Relaxed structures from a DFT study of a vacancy of O at the 180° domain wall on (100) in polar orthorhombic (Pca21) HfO2

They can include metastable forms and reference structures, such as a clean host or a free molecule. Learned potentials proposed many of the starting structures, and made any amorphous part.

The defect with the wall at one place (Hf64O127), relaxed in r2SCAN+rVV10:
191
Lattice="5.0433 5.0175 0 -5.0433 5.0175 0 0.0001 -0.3324 41.897" pbc="T T T"
O -1.265 3.9 0.114
O 3.778 3.9 0.114
O -3.828 6.084 0.5
O 1.215 6.084 0.5
Hf -0.202 2.415 1.138
Hf -0.203 7.433 1.138
Hf -2.683 4.73 1.476
Hf 2.361 4.73 1.476
O -1.019 5.821 2.093
O 4.024 5.821 2.093
O 1.083 3.364 2.493
O 1.083 8.382 2.494
O -1.448 3.392 2.726
O -1.448 8.409 2.726
O -3.471 5.742 3.202
O 1.572 5.742 3.202
Hf -0.196 4.743 3.761
Hf -0.196 9.761 3.762
Hf 2.335 2.38 4.093
Hf 2.335 7.397 4.093
O -0.915 1.389 4.657
O -0.915 6.407 4.657
O 1.072 3.743 5.13
O 1.072 8.76 5.13
O -1.448 3.747 5.338
O 3.595 3.747 5.338
O -3.422 6.402 5.841
O 1.621 6.402 5.841
Hf -0.193 2.376 6.384
Hf -0.193 7.393 6.384
Hf -2.712 4.714 6.715
Hf 2.331 4.714 6.715
O -0.895 5.697 7.255
O 4.148 5.697 7.255
O 1.078 3.338 7.761
O 1.078 8.356 7.761
O -1.446 3.338 7.957
O -1.447 8.355 7.957
O -3.422 5.69 8.464
O 1.621 5.69 8.464
Hf -0.188 4.693 9.004
Hf -0.187 9.711 9.003
Hf 2.33 2.36 9.336
Hf 2.33 7.377 9.336
O -0.908 1.355 9.877
O -0.908 6.372 9.877
O 1.069 3.711 10.381
O 1.069 8.728 10.381
O -1.448 3.706 10.591
O 3.595 3.706 10.591
O -3.436 6.362 11.061
O 1.607 6.362 11.062
Hf -0.192 2.323 11.627
Hf -0.192 7.34 11.627
Hf -2.724 4.689 11.958
Hf 2.319 4.689 11.958
O -0.952 5.682 12.525
O 4.091 5.682 12.525
O 1.075 3.316 12.989
O 1.074 8.333 12.989
O -1.445 3.294 13.227
O -1.444 8.312 13.227
O -3.55 5.736 13.625
O 1.492 5.736 13.625
Hf -0.162 4.639 14.248
Hf -0.162 9.657 14.248
Hf 2.323 2.315 14.579
Hf 2.322 7.332 14.579
O -1.323 5.965 15.231
O 3.719 5.965 15.231
O -3.804 3.773 15.603
O 1.24 3.773 15.602
O -1.259 3.505 15.842
O -1.259 8.522 15.842
O 1.303 1.312 16.214
O 1.303 6.33 16.215
Hf -2.342 4.964 16.866
Hf 2.701 4.963 16.867
Hf 0.142 2.639 17.197
Hf 0.142 7.657 17.198
O -1.514 1.544 17.82
O -1.513 6.561 17.82
O -3.618 3.984 18.22
O 1.425 3.984 18.218
O -1.093 3.964 18.455
O 3.95 3.964 18.454
O 0.93 1.596 18.921
O 0.93 6.615 18.924
Hf -2.338 2.59 19.487
Hf 2.704 2.589 19.485
Hf -4.87 4.955 19.82
Hf 0.17 4.956 19.82
O -1.633 5.929 20.382
O 3.413 5.93 20.38
O -3.615 3.571 20.858
O 1.427 3.572 20.852
O -1.091 3.565 21.058
O -1.087 8.578 21.057
O 0.88 0.901 21.575
O 0.879 5.922 21.578
Hf -2.35 4.916 22.112
Hf 2.693 4.914 22.105
Hf 0.16 2.587 22.443
Hf 0.165 7.609 22.44
O -1.659 1.59 22.976
O -1.648 6.614 22.976
O -3.617 3.937 23.496
O 1.427 3.937 23.481
O -1.102 3.936 23.674
O 3.949 3.948 23.667
O 0.858 1.594 24.201
O 0.854 6.603 24.225
Hf -2.355 2.541 24.738
Hf 2.687 2.579 24.717
Hf -4.859 4.898 25.06
Hf 0.151 4.915 25.057
O -1.668 5.874 25.565
O 3.395 5.857 25.582
O -3.615 3.513 26.12
O 1.43 3.599 26.105
O -1.091 3.501 26.272
O -1.083 8.519 26.271
O 0.899 0.871 26.799
Hf -2.315 4.882 27.332
Hf 2.711 4.885 27.329
Hf 0.203 7.54 27.641
Hf 0.189 2.558 27.665
O -1.629 1.562 28.179
O -1.621 6.575 28.184
O -3.587 3.895 28.711
O 1.457 3.9 28.718
O -1.07 3.897 28.898
O 3.982 3.89 28.892
O 0.889 1.547 29.414
O 0.904 6.533 29.361
Hf -2.325 2.518 29.935
Hf 2.722 2.523 29.937
Hf -4.843 4.855 30.269
Hf 0.2 4.852 30.278
O -1.626 5.837 30.798
O 3.41 5.832 30.795
O -3.592 3.472 31.321
O 1.455 3.477 31.331
O -1.065 3.479 31.504
O -1.064 8.497 31.506
O 0.896 0.806 32.031
O 0.9 5.834 32.017
Hf -2.327 4.837 32.552
Hf 2.719 4.837 32.553
Hf 0.197 2.502 32.893
Hf 0.196 7.522 32.893
O -1.624 1.511 33.417
O -1.623 6.527 33.418
O -3.586 3.862 33.942
O 1.457 3.864 33.942
O -1.069 3.859 34.126
O 3.975 3.859 34.127
O 0.897 1.505 34.642
O 0.898 6.521 34.638
Hf -2.323 2.484 35.175
Hf 2.72 2.484 35.175
Hf -4.841 4.82 35.508
Hf 0.202 4.819 35.507
O -1.616 5.81 36.046
O 3.427 5.81 36.045
O -3.586 3.447 36.555
O 1.458 3.447 36.556
O -1.062 3.453 36.758
O -1.062 8.471 36.758
O 0.922 0.787 37.235
O 0.922 5.806 37.234
Hf -2.326 4.817 37.797
Hf 2.717 4.817 37.797
Hf 0.205 2.454 38.13
Hf 0.205 7.471 38.13
O -1.564 1.456 38.687
O -1.564 6.473 38.687
O -3.586 3.806 39.165
O 1.457 3.806 39.165
O -1.074 3.832 39.396
O 3.969 3.832 39.396
O 1.028 1.376 39.797
O 1.028 6.394 39.797
Hf -2.352 2.467 40.414
Hf 2.692 2.467 40.414
Hf -4.832 4.782 40.753
Hf 0.212 4.782 40.752
O -1.206 1.113 41.389
O -1.206 6.13 41.389
O 1.275 3.297 41.776
O 1.275 8.314 41.776

The defect with the wall at one place (Hf64O127), relaxed in r2SCAN+rVV10:
191
Lattice="5.0433 5.0175 0 -5.0433 5.0175 0 0.0001 -0.3324 41.897" pbc="T T T"
O -1.273 3.882 0.124
O 3.77 3.882 0.124
O -3.834 6.075 0.494
O 1.209 6.075 0.494
Hf -0.189 2.424 1.148
Hf -0.189 7.441 1.147
Hf -2.673 4.749 1.478
Hf 2.37 4.749 1.478
O -1.017 5.844 2.101
O 4.026 5.844 2.101
O 1.088 3.404 2.499
O 1.088 8.421 2.499
O -1.436 3.424 2.736
O -1.436 8.442 2.736
O -3.461 5.791 3.202
O 1.582 5.791 3.202
Hf -0.191 4.798 3.767
Hf 4.852 4.798 3.767
Hf 2.342 2.432 4.1
Hf 2.342 7.449 4.1
O -0.899 1.457 4.662
O -0.9 6.474 4.662
O 1.085 3.816 5.136
O 1.085 8.833 5.136
O -1.441 3.822 5.34
O 3.602 3.823 5.34
O -3.412 6.483 5.852
O 1.632 6.483 5.852
Hf -0.179 2.471 6.388
Hf -0.179 7.488 6.389
Hf -2.695 4.8 6.722
Hf 2.348 4.8 6.723
O -0.878 5.792 7.254
O 4.164 5.794 7.255
O 1.087 3.446 7.773
O 1.088 8.464 7.771
O -1.433 3.443 7.955
O -1.432 8.46 7.955
O -3.39 5.802 8.48
O 1.654 5.801 8.482
Hf -0.176 4.823 9.005
Hf 4.868 4.824 9.004
Hf 2.346 2.484 9.344
Hf 2.349 7.501 9.345
O -0.861 1.511 9.868
O -0.864 6.529 9.866
O -3.95 3.863 10.39
O 1.091 3.864 10.397
O -1.431 3.865 10.567
O 3.608 3.869 10.566
O -3.384 6.537 11.107
O 1.66 6.534 11.11
Hf -0.17 2.509 11.626
Hf -0.17 7.528 11.619
Hf -2.685 4.837 11.963
Hf 2.354 4.833 11.961
O -0.864 0.805 12.483
O -0.854 5.828 12.482
O 1.091 3.483 13.02
O 1.09 8.499 13.006
O -1.423 3.486 13.185
O -1.43 8.492 13.178
O -3.375 5.825 13.722
O 1.673 5.833 13.745
Hf 4.876 4.843 14.233
Hf -0.168 4.882 14.253
Hf 2.336 2.526 14.577
Hf 2.367 7.526 14.574
O -0.853 1.55 15.078
O -0.871 6.587 15.092
O -3.954 3.827 15.624
O 1.091 3.913 15.638
O -1.433 3.922 15.786
O 3.603 3.921 15.784
O 1.622 1.536 16.314
Hf -0.208 2.542 16.846
Hf -0.19 7.556 16.845
Hf -2.713 4.865 17.18
Hf 2.317 4.901 17.156
O -0.901 0.848 17.699
O -0.893 5.862 17.693
O 1.065 3.528 18.226
O 1.063 8.54 18.233
O -1.453 3.527 18.415
O 3.581 3.535 18.408
O -3.413 5.877 18.927
O 1.615 5.909 18.874
Hf -0.198 4.906 19.449
Hf 4.841 4.901 19.453
Hf -2.724 2.57 19.793
Hf 2.318 2.566 19.784
O -0.901 1.583 20.317
O -0.893 6.606 20.313
O -3.976 3.947 20.843
O 1.07 3.951 20.834
O -1.456 3.943 21.024
O 3.587 3.942 21.026
O 1.617 1.597 21.539
O 1.614 6.604 21.526
Hf -0.195 2.588 22.071
Hf -0.197 7.605 22.071
Hf -2.723 4.92 22.406
Hf 2.322 4.917 22.406
O -0.914 0.908 22.944
O -0.914 5.924 22.943
O 1.06 3.567 23.452
O 1.061 8.582 23.452
O -1.456 3.574 23.658
O 3.587 3.574 23.659
O -3.442 5.933 24.132
O 1.601 5.934 24.129
Hf -0.199 4.957 24.694
Hf 4.844 4.956 24.695
Hf -2.731 2.591 25.026
Hf 2.312 2.59 25.027
O -0.957 1.598 25.592
O -0.957 6.616 25.592
O -3.974 3.965 26.058
O 1.069 3.965 26.057
O -1.45 3.985 26.295
O 3.593 3.985 26.295
O 1.488 1.544 26.694
O 1.488 6.561 26.693
Hf -0.166 2.641 27.316
Hf -0.166 7.658 27.316
Hf -2.725 4.965 27.647
Hf 2.319 4.965 27.647
O -1.326 1.313 28.298
O -1.326 6.33 28.298
O 1.236 3.506 28.67
O 1.236 8.523 28.67
O -1.262 3.774 28.913
O 3.781 3.774 28.913
O -3.741 5.967 29.283
O 1.302 5.967 29.283
Hf -2.344 2.315 29.936
Hf -2.344 7.333 29.936
Hf -4.902 4.64 30.266
Hf 0.142 4.64 30.266
O -1.51 5.739 30.89
O 3.533 5.739 30.89
O 1.425 3.295 31.285
O 1.425 8.313 31.285
O -1.094 3.319 31.529
O -1.094 8.336 31.529
O -4.107 5.684 31.986
O 0.937 5.684 31.986
Hf -2.337 4.692 32.558
Hf 2.706 4.692 32.558
Hf 0.176 2.322 32.887
Hf 0.175 7.34 32.888
O -1.618 6.359 33.457
O 3.425 6.359 33.457
O -3.612 3.706 33.92
O 1.431 3.706 33.92
O -1.087 3.709 34.14
O 3.956 3.709 34.14
O 0.902 1.351 34.629
O 0.902 6.369 34.629
Hf -2.345 2.362 35.183
Hf -2.345 7.379 35.183
Hf -4.866 4.693 35.509
Hf 0.177 4.693 35.509
O -1.618 5.704 36.062
O 3.425 5.704 36.062
O -3.607 3.346 36.552
O 1.437 3.346 36.552
O -1.088 3.349 36.772
O -1.088 8.367 36.772
O 0.907 0.696 37.234
O 0.907 5.713 37.234
Hf -2.342 4.733 37.805
Hf 2.701 4.733 37.805
Hf 0.189 2.364 38.135
Hf 0.189 7.381 38.134
O -1.579 1.37 38.706
O -1.579 6.388 38.706
O -3.609 3.736 39.163
O 1.434 3.736 39.163
O -1.09 3.76 39.407
O 3.953 3.76 39.407
O 1.019 1.316 39.8
O 1.019 6.333 39.8
Hf -2.372 2.414 40.427
Hf 2.672 2.414 40.426
Hf -4.856 4.74 40.756
Hf 0.187 4.74 40.756
O -1.209 1.089 41.409
O -1.209 6.106 41.409
O 1.271 3.282 41.779
O 1.271 8.299 41.779

The defect with the wall at one place (Hf64O127), relaxed in r2SCAN+rVV10:
191
Lattice="5.0433 5.0175 0 -5.0433 5.0175 0 0.0001 -0.3324 41.897" pbc="T T T"
O -1.27 3.9 0.116
O 3.773 3.9 0.116
O -3.832 6.085 0.502
O 1.211 6.085 0.502
Hf -0.207 2.416 1.14
Hf -0.207 7.433 1.14
Hf -2.688 4.73 1.478
Hf 2.356 4.73 1.478
O -1.024 5.821 2.094
O 4.019 5.821 2.094
O 1.078 3.365 2.496
O 1.078 8.382 2.496
O -1.453 3.392 2.728
O -1.453 8.409 2.728
O -3.476 5.742 3.204
O 1.567 5.742 3.204
Hf -0.201 4.744 3.764
Hf -0.201 9.761 3.764
Hf 2.33 2.38 4.096
Hf 2.33 7.398 4.096
O -0.921 1.39 4.658
O -0.921 6.407 4.658
O 1.066 3.743 5.133
O 1.066 8.761 5.133
O -1.454 3.747 5.34
O 3.59 3.747 5.34
O -3.428 6.402 5.843
O 1.615 6.402 5.843
Hf -0.199 2.376 6.387
Hf -0.199 7.394 6.387
Hf -2.718 4.714 6.718
Hf 2.325 4.714 6.717
O -0.901 5.697 7.257
O 4.142 5.697 7.256
O 1.072 3.339 7.763
O 1.072 8.356 7.763
O -1.453 3.338 7.96
O -1.453 8.356 7.96
O -3.428 5.69 8.466
O 1.615 5.69 8.466
Hf -0.194 4.693 9.006
Hf -0.194 9.711 9.006
Hf 2.324 2.361 9.338
Hf 2.324 7.378 9.338
O -0.914 1.355 9.879
O -0.914 6.372 9.88
O 1.062 3.711 10.383
O 1.062 8.729 10.384
O -1.455 3.706 10.593
O 3.588 3.706 10.593
O -3.443 6.363 11.064
O 1.6 6.363 11.064
Hf -0.199 2.323 11.629
Hf -0.199 7.341 11.629
Hf -2.731 4.689 11.96
Hf 2.312 4.689 11.961
O -0.959 5.682 12.527
O 4.085 5.681 12.526
O 1.067 3.316 12.99
O 1.067 8.333 12.992
O -1.452 3.293 13.23
O -1.452 8.311 13.229
O -3.557 5.736 13.627
O 1.486 5.737 13.629
Hf -0.168 9.657 14.249
Hf -0.169 4.639 14.25
Hf 2.316 2.314 14.582
Hf 2.316 7.334 14.583
O -1.329 5.965 15.235
O 3.715 5.967 15.231
O -3.81 3.776 15.606
O 1.233 3.774 15.601
O -1.266 3.506 15.844
O -1.263 8.521 15.841
O 1.3 1.314 16.221
O 1.297 6.333 16.226
Hf -2.346 4.964 16.873
Hf 2.698 4.963 16.866
Hf 0.133 2.641 17.201
Hf 0.135 7.664 17.198
O -1.523 1.542 17.823
O -1.516 6.565 17.825
O -3.625 3.985 18.226
O 1.422 3.985 18.211
O 3.946 3.971 18.449
O -1.105 3.958 18.457
O 0.923 1.608 18.927
O 0.919 6.619 18.949
Hf -2.344 2.569 19.505
Hf 2.698 2.609 19.485
Hf -4.858 4.952 19.818
Hf 0.154 4.972 19.813
O -1.633 5.934 20.367
O 3.424 5.911 20.377
O 1.431 3.649 20.85
O -3.616 3.563 20.865
O -1.089 3.548 21.048
O -1.082 8.565 21.046
O 0.919 0.927 21.549
Hf -2.314 4.921 22.102
Hf 2.712 4.926 22.099
Hf 0.188 2.598 22.428
Hf 0.203 7.578 22.402
O -1.619 1.597 22.954
O -1.608 6.607 22.961
O -3.591 3.929 23.47
O 1.454 3.934 23.479
O -1.072 3.935 23.669
O 3.98 3.927 23.662
O 0.909 6.566 24.124
O 0.895 1.578 24.176
Hf -2.325 2.555 24.702
Hf 2.723 2.56 24.705
Hf -4.844 4.895 25.036
Hf 0.199 4.891 25.045
O -1.625 5.875 25.569
O 3.41 5.87 25.564
O -3.594 3.511 26.086
O 1.453 3.516 26.096
O -1.066 3.515 26.27
O -1.066 8.534 26.272
O 0.893 0.844 26.8
O 0.897 5.872 26.787
Hf -2.328 4.874 27.319
Hf 2.718 4.873 27.32
Hf 0.194 2.541 27.66
Hf 0.193 7.561 27.66
O -1.631 1.553 28.181
O -1.63 6.569 28.182
O -3.587 3.9 28.712
O 1.455 3.902 28.712
O -1.069 3.9 28.886
O 3.974 3.899 28.887
O 0.885 1.546 29.417
O 0.885 6.562 29.414
Hf -2.326 2.521 29.938
Hf 2.717 2.521 29.938
Hf -4.848 4.858 30.278
Hf 0.196 4.858 30.277
O -1.637 5.834 30.799
O 3.406 5.834 30.799
O -3.592 3.478 31.328
O 1.452 3.478 31.329
O -1.067 3.479 31.503
O -1.067 8.497 31.504
O 0.89 0.808 32.033
O 0.89 5.826 32.032
Hf -2.329 4.837 32.556
Hf 2.714 4.837 32.556
Hf 0.193 2.504 32.895
Hf 0.193 7.522 32.895
O -1.63 1.513 33.418
O -1.63 6.531 33.418
O -3.59 3.864 33.945
O 1.454 3.864 33.945
O -1.072 3.86 34.127
O 3.971 3.86 34.127
O 0.892 1.506 34.644
O 0.892 6.524 34.644
Hf -2.328 2.485 35.177
Hf 2.716 2.485 35.177
Hf -4.845 4.82 35.51
Hf 0.198 4.821 35.51
O -1.621 5.811 36.047
O 3.422 5.811 36.047
O -3.59 3.448 36.558
O 1.454 3.448 36.558
O -1.067 3.454 36.759
O -1.066 8.472 36.76
O 0.917 0.788 37.237
O 0.917 5.805 37.237
Hf -2.331 4.818 37.798
Hf 2.712 4.818 37.798
Hf 0.201 2.454 38.132
Hf 0.201 7.472 38.132
O -1.569 1.457 38.688
O -1.569 6.474 38.688
O -3.59 3.807 39.167
O 1.453 3.807 39.167
O -1.078 3.833 39.398
O 3.965 3.833 39.398
O 1.024 1.377 39.798
O 1.024 6.395 39.799
Hf -2.356 2.468 40.416
Hf 2.688 2.468 40.416
Hf -4.836 4.782 40.755
Hf 0.208 4.782 40.755
O -1.21 1.113 41.39
O -1.21 6.131 41.39
O 1.27 3.297 41.778
O 1.27 8.315 41.778

The defect with the wall at one place (Hf64O127), relaxed in r2SCAN+rVV10:
191
Lattice="5.0433 5.0175 0 -5.0433 5.0175 0 0.0001 -0.3324 41.897" pbc="T T T"
O -1.274 3.897 0.118
O 3.769 3.897 0.118
O -3.837 6.089 0.491
O 1.206 6.089 0.491
Hf -0.193 2.437 1.142
Hf -0.193 7.454 1.142
Hf -2.678 4.761 1.474
Hf 2.366 4.761 1.474
O -1.023 5.857 2.095
O 4.021 5.857 2.095
O 1.082 3.416 2.495
O 1.082 8.434 2.495
O -1.442 3.437 2.731
O -1.442 8.454 2.731
O -3.468 5.803 3.197
O 1.575 5.803 3.197
Hf -0.199 4.812 3.763
Hf 4.844 4.812 3.763
Hf 2.332 2.446 4.095
Hf 2.332 7.463 4.095
O -0.91 1.469 4.657
O -0.91 6.487 4.657
O 1.075 3.829 5.131
O 1.075 8.846 5.131
O -1.451 3.835 5.337
O 3.592 3.835 5.337
O -3.425 6.496 5.845
O 1.618 6.496 5.845
Hf -0.191 2.483 6.384
Hf -0.191 7.501 6.384
Hf -2.709 4.813 6.717
Hf 2.334 4.813 6.717
O -0.896 5.809 7.251
O 4.147 5.809 7.251
O 1.073 3.46 7.766
O 1.073 8.477 7.766
O -1.447 3.458 7.954
O -1.446 8.476 7.954
O -3.411 5.816 8.47
O 1.633 5.816 8.47
Hf -0.192 4.838 9
Hf 4.851 4.838 9
Hf 2.329 2.496 9.338
Hf 2.329 7.513 9.338
O -0.89 1.517 9.867
O -0.89 6.535 9.868
O -3.97 3.875 10.385
O 1.073 3.876 10.385
O -1.45 3.874 10.573
O 3.593 3.875 10.574
O -3.421 6.543 11.086
O 1.623 6.543 11.087
Hf -0.19 2.521 11.621
Hf -0.191 7.538 11.622
Hf -2.717 4.85 11.954
Hf 2.326 4.851 11.955
O -0.909 0.839 12.493
O -0.909 5.856 12.493
O 1.065 3.5 13.002
O 1.065 8.517 13.002
O -1.453 3.505 13.208
O 3.591 3.505 13.208
O -3.439 5.865 13.68
O 1.605 5.866 13.682
Hf -0.196 4.888 14.245
Hf 4.848 4.889 14.243
Hf 2.313 2.522 14.576
Hf 2.314 7.541 14.577
O -0.957 1.529 15.143
O -0.956 6.548 15.143
O -3.973 3.897 15.607
O 1.07 3.897 15.605
O -1.448 3.919 15.845
O 3.594 3.919 15.842
O 1.489 1.476 16.243
O 1.49 6.496 16.248
Hf -0.17 2.571 16.867
Hf -0.167 7.593 16.864
Hf -2.722 4.899 17.2
Hf 2.322 4.895 17.191
O -1.325 1.242 17.853
O -1.321 6.266 17.855
O 1.236 3.435 18.211
O 1.227 8.46 18.221
O -1.276 3.703 18.462
O 3.777 3.715 18.456
O -3.725 5.902 18.836
O 1.299 5.898 18.84
Hf -2.356 2.234 19.501
Hf -2.342 7.288 19.488
Hf 0.129 4.586 19.796
Hf 0.147 9.596 19.809
O -1.468 5.707 20.444
O 3.547 5.671 20.436
O 1.431 3.31 20.829
O 1.413 8.244 20.839
O -1.097 3.255 21.062
O -1.093 8.276 21.065
O -4.066 5.657 21.506
Hf -2.31 4.641 22.104
Hf 2.707 4.654 22.091
Hf 0.19 2.279 22.422
Hf 0.204 7.261 22.392
O -1.587 6.303 22.989
O 3.445 6.313 22.982
O -3.598 3.643 23.445
O 1.446 3.651 23.456
O -1.073 3.653 23.672
O -1.066 8.664 23.672
O 0.925 6.29 24.123
O 0.915 1.295 24.16
Hf -2.331 2.301 24.706
Hf -2.323 7.326 24.707
Hf -4.855 4.632 25.032
Hf 0.19 4.632 25.04
O -1.616 5.634 25.576
O 3.421 5.63 25.573
O 1.449 3.281 26.089
O 1.445 8.295 26.081
O -1.075 3.279 26.276
O -1.075 8.298 26.28
O -4.154 5.637 26.793
O 0.893 5.645 26.783
Hf -2.33 4.66 27.32
Hf 2.715 4.659 27.322
Hf 0.191 2.317 27.659
Hf 0.19 7.337 27.66
O -1.637 6.359 28.187
O 3.406 6.36 28.186
O -3.597 3.697 28.708
O 1.446 3.698 28.708
O -1.072 3.699 28.887
O -1.072 8.716 28.889
O 0.886 1.35 29.417
O 0.887 6.366 29.415
Hf -2.334 2.342 29.939
Hf -2.335 7.359 29.94
Hf -4.857 4.672 30.278
Hf 0.186 4.671 30.277
O -1.637 5.663 30.8
O 3.406 5.663 30.8
O 1.448 3.314 31.33
O 1.448 8.332 31.329
O -1.077 3.315 31.507
O -1.077 8.333 31.507
O 0.88 0.652 32.033
O 0.88 5.67 32.032
Hf -2.334 4.694 32.557
Hf 2.71 4.694 32.557
Hf 0.189 2.354 32.895
Hf 0.189 7.372 32.895
O -1.64 1.377 33.421
O -1.64 6.395 33.421
O -3.6 3.735 33.944
O 1.443 3.735 33.944
O -1.077 3.732 34.127
O 3.966 3.732 34.128
O 0.89 1.385 34.645
O 0.89 6.402 34.645
Hf -2.338 2.379 35.178
Hf -2.338 7.396 35.178
Hf -4.855 4.708 35.511
Hf 0.188 4.708 35.511
O -1.623 5.712 36.048
O 3.42 5.712 36.048
O -3.595 3.356 36.559
O 1.448 3.356 36.559
O -1.078 3.362 36.762
O -1.078 8.38 36.763
O 0.906 0.704 37.238
O 0.906 5.722 37.238
Hf -2.336 4.746 37.8
Hf 2.707 4.746 37.8
Hf 0.196 2.38 38.132
Hf 0.196 7.398 38.132
O -1.579 1.389 38.697
O -1.579 6.407 38.697
O -3.604 3.755 39.164
O 1.439 3.755 39.164
O -1.085 3.776 39.399
O 3.958 3.776 39.399
O 1.019 1.334 39.799
O 1.019 6.352 39.799
Hf -2.369 2.431 40.421
Hf 2.674 2.431 40.421
Hf -4.854 4.755 40.752
Hf 0.19 4.755 40.752
O -1.209 1.103 41.403
O -1.209 6.12 41.403
O 1.271 3.295 41.776
O 1.271 8.312 41.776

The defect with the wall at one place (Hf64O127), relaxed in r2SCAN+rVV10:
191
Lattice="5.0433 5.0175 0 -5.0433 5.0175 0 0.0001 -0.3324 41.897" pbc="T T T"
O -1.272 3.899 0.116
O 3.771 3.899 0.116
O -3.834 6.084 0.502
O 1.21 6.084 0.502
Hf -0.206 2.417 1.139
Hf -0.206 7.434 1.139
Hf -2.686 4.732 1.478
Hf 2.357 4.732 1.478
O -1.022 5.822 2.096
O 4.021 5.822 2.096
O 1.08 3.368 2.496
O 1.08 8.385 2.496
O -1.45 3.394 2.727
O -1.45 8.412 2.727
O -3.471 5.746 3.205
O 1.572 5.745 3.205
Hf -0.198 4.747 3.763
Hf -0.198 9.765 3.763
Hf 2.335 2.384 4.096
Hf 2.335 7.402 4.096
O -0.912 1.397 4.658
O -0.912 6.415 4.658
O 1.072 3.749 5.134
O 1.072 8.767 5.134
O -1.448 3.755 5.337
O 3.595 3.755 5.337
O -3.417 6.411 5.848
O 1.626 6.41 5.848
Hf -0.191 2.384 6.385
Hf -0.191 7.402 6.385
Hf -2.708 4.72 6.718
Hf 2.335 4.72 6.718
O -0.885 5.7 7.252
O 4.158 5.7 7.252
O 1.081 3.346 7.767
O 1.081 8.363 7.767
O -1.444 3.343 7.951
O -1.444 8.361 7.951
O -3.405 5.695 8.476
O 1.638 5.694 8.476
Hf -0.183 4.703 9.001
Hf -0.183 9.721 9.001
Hf 2.34 2.37 9.34
Hf 2.34 7.387 9.339
O -0.88 1.381 9.864
O -0.881 6.398 9.864
O 1.079 3.729 10.391
O 1.079 8.746 10.389
O -1.44 3.729 10.57
O 3.603 3.729 10.571
O -3.398 6.392 11.095
O 1.646 6.391 11.095
Hf -0.183 2.352 11.619
Hf -0.182 7.369 11.619
Hf -2.704 4.691 11.957
Hf 2.338 4.69 11.959
O -0.876 5.669 12.485
O 4.166 5.67 12.485
O 1.083 3.312 13.008
O 1.084 8.331 13.004
O -1.44 3.313 13.191
O -1.439 8.332 13.193
O -3.406 5.665 13.709
O 1.637 5.663 13.71
Hf -0.178 4.67 14.241
Hf -0.177 9.688 14.24
Hf 2.339 2.339 14.576
Hf 2.341 7.355 14.575
O -0.891 1.335 15.117
O -0.893 6.354 15.112
O 1.081 3.695 15.625
O 1.082 8.708 15.614
O -1.435 3.689 15.822
O 3.607 3.69 15.829
O -3.422 6.347 16.308
O 1.626 6.342 16.31
Hf -0.18 2.311 16.865
Hf -0.177 7.324 16.862
Hf -2.708 4.671 17.194
Hf 2.337 4.664 17.198
O -0.937 5.674 17.77
O 4.106 5.672 17.778
O 1.098 3.289 18.234
O 1.086 8.321 18.208
O -1.418 3.288 18.452
O -1.426 8.298 18.463
O -3.507 5.688 18.886
O 1.502 5.712 18.88
Hf -0.147 4.634 19.496
Hf -0.149 9.632 19.501
Hf 2.349 2.298 19.817
Hf 2.352 7.297 19.782
O 3.702 5.935 20.469
O -1.258 5.992 20.501
O 1.241 3.743 20.841
O 1.21 8.645 20.828
O -1.257 3.496 21.064
O -1.273 8.519 21.08
O 1.292 1.241 21.413
Hf -2.349 4.912 22.108
Hf 2.65 4.962 22.086
Hf 0.143 2.583 22.413
Hf 0.156 7.543 22.365
O -1.505 1.493 23.032
O -1.509 6.49 23.04
O -3.624 3.899 23.411
O 1.423 3.911 23.437
O -1.098 3.899 23.679
O 3.959 3.878 23.691
O 0.944 1.519 24.116
O 0.963 6.509 24.069
Hf -2.341 2.524 24.696
Hf 2.713 2.533 24.7
Hf -4.873 4.883 25.017
Hf 0.178 4.885 25.033
O -1.61 5.876 25.597
O 3.421 5.871 25.591
O -3.616 3.506 26.053
O 1.431 3.508 26.069
O -1.087 3.503 26.274
O -1.087 8.524 26.287
O 0.893 0.843 26.778
O 0.899 5.872 26.765
Hf -2.346 4.86 27.315
Hf 2.701 4.859 27.321
Hf 0.174 2.523 27.651
Hf 0.172 7.544 27.653
O -1.637 1.53 28.188
O -1.637 6.545 28.19
O -3.609 3.879 28.697
O 1.434 3.881 28.7
O -1.088 3.883 28.888
O 3.955 3.882 28.893
O 0.876 1.525 29.409
O 0.877 6.54 29.405
Hf -2.342 2.505 29.935
Hf 2.7 2.504 29.937
Hf -4.865 4.844 30.274
Hf 0.178 4.843 30.273
O -1.648 5.823 30.802
O 3.396 5.823 30.801
O -3.608 3.468 31.322
O 1.436 3.468 31.323
O -1.083 3.467 31.505
O -1.083 8.485 31.506
O 0.878 0.798 32.03
O 0.878 5.816 32.029
Hf -2.343 4.826 32.554
Hf 2.7 4.827 32.554
Hf 0.179 2.493 32.893
Hf 0.179 7.51 32.893
O -1.641 1.501 33.419
O -1.641 6.518 33.419
O -3.603 3.852 33.943
O 1.441 3.852 33.943
O -1.085 3.85 34.128
O 3.958 3.85 34.128
O 0.882 1.496 34.642
O 0.882 6.513 34.642
Hf -2.339 2.476 35.176
Hf 2.704 2.476 35.176
Hf -4.856 4.811 35.509
Hf 0.187 4.811 35.509
O -1.629 5.803 36.047
O 3.414 5.803 36.047
O -3.599 3.441 36.557
O 1.444 3.441 36.558
O -1.076 3.446 36.76
O -1.076 8.464 36.761
O 0.909 0.781 37.237
O 0.909 5.799 37.237
Hf -2.339 4.812 37.798
Hf 2.705 4.812 37.798
Hf 0.194 2.448 38.131
Hf 0.194 7.466 38.131
O -1.575 1.45 38.69
O -1.575 6.468 38.69
O -3.597 3.801 39.167
O 1.447 3.801 39.167
O -1.084 3.828 39.398
O 3.959 3.828 39.398
O 1.019 1.373 39.799
O 1.019 6.39 39.799
Hf -2.361 2.463 40.416
Hf 2.683 2.463 40.416
Hf -4.841 4.779 40.754
Hf 0.203 4.779 40.754
O -1.213 1.112 41.393
O -1.213 6.129 41.393
O 1.268 3.296 41.778
O 1.268 8.314 41.778
